Relaxed structures: Fm-3m Al(110) on R-3m NaInSe2(10-14)

3 cells of Al(110) on 1 of NaInSe2(10-14), with [001] along [1-210]; the film is strained by +0.0% and −1.8% in the plane and +0.9% along its normal. The learned potential PET-MAD placed the film on the substrate, for up to three pairs of terminations. DFT then relaxed up to 6 Å on each side of the interface, with the rest of the substrate held and the rest of the film rigid, and the same atoms of each slab alone.

The interface (Al27In8Na8Se16), relaxed in r2SCAN+rVV10:
59
Lattice="3.9795 0 0 0 8.2879 0 0 0 48" pbc="T T F"
Se 0.006 5.413 6.96
Na 1.995 3.137 7.173
Se 3.978 0.827 7.289
In 1.994 7.156 7.458
Na 0 5.081 9.992
In 0.001 0.967 10.051
Se 1.989 7.309 10.108
Se 1.99 2.865 10.157
Se 0 0.954 12.839
In 1.99 2.878 12.938
Na 1.99 7.022 12.938
Se 0 4.801 13.037
Se 1.99 2.865 15.707
Na 0 0.645 15.806
In 0 4.789 15.806
Se 1.99 6.712 15.905
Se 0 4.776 18.575
Na 1.99 2.556 18.674
In 1.99 6.699 18.674
Se 0 0.335 18.773
Se 1.99 6.687 21.444
In 0 0.322 21.543
Na 0 4.466 21.543
Se 1.99 2.246 21.641
Se 0 0.365 24.275
In 1.99 2.3 24.389
Na 1.99 6.415 24.408
Se 0 4.186 24.688
Na 3.976 0.223 27.127
Se 1.983 2.257 27.282
Se 1.984 6.516 27.321
In 3.979 4.38 27.59
Al 2.007 1.659 29.725
Al 2.006 7.176 29.708
Al 2.016 4.419 29.981
Al 0.018 0.285 31.094
Al 0.022 3.015 31.215
Al 0.022 5.848 31.209
Al 2.011 1.653 32.681
Al 2.011 4.44 32.721
Al 2.011 7.235 32.682
Al 0.021 0.303 34.051
Al 0.021 3.066 34.058
Al 0.021 5.83 34.056
Al 2.01 1.688 35.567
Al 2.01 4.451 35.567
Al 2.01 7.213 35.567
Al 0.019 0.304 37.016
Al 0.019 3.066 37.016
Al 0.019 5.829 37.016
Al 2.011 1.683 38.398
Al 2.011 4.445 38.398
Al 2.011 7.208 38.398
Al 0.022 0.295 39.876
Al 0.022 3.058 39.876
Al 0.022 5.821 39.876
Al 2.012 1.674 41.213
Al 2.012 4.437 41.213
Al 2.012 7.199 41.213

The strained slab of Fm-3m Al(110) alone (Al27), relaxed in r2SCAN+rVV10:
27
Lattice="3.9795 0 0 0 8.2879 0 0 0 25.6" pbc="T T F"
Al 2.012 1.944 7.072
Al 2.012 4.706 7.072
Al 2.012 7.469 7.072
Al 0.022 0.561 8.418
Al 0.022 3.324 8.418
Al 0.022 6.087 8.418
Al 2.012 1.943 9.912
Al 2.012 4.705 9.912
Al 2.012 7.468 9.912
Al 0.022 0.56 11.263
Al 0.022 3.323 11.263
Al 0.022 6.086 11.263
Al 2.011 1.942 12.791
Al 2.011 4.705 12.791
Al 2.011 7.467 12.791
Al 0.021 0.558 14.24
Al 0.021 3.32 14.24
Al 0.021 6.083 14.24
Al 2.012 1.936 15.623
Al 2.012 4.699 15.623
Al 2.012 7.462 15.623
Al 0.023 0.549 17.1
Al 0.023 3.312 17.1
Al 0.023 6.074 17.1
Al 2.014 1.928 18.437
Al 2.014 4.691 18.437
Al 2.014 7.453 18.437
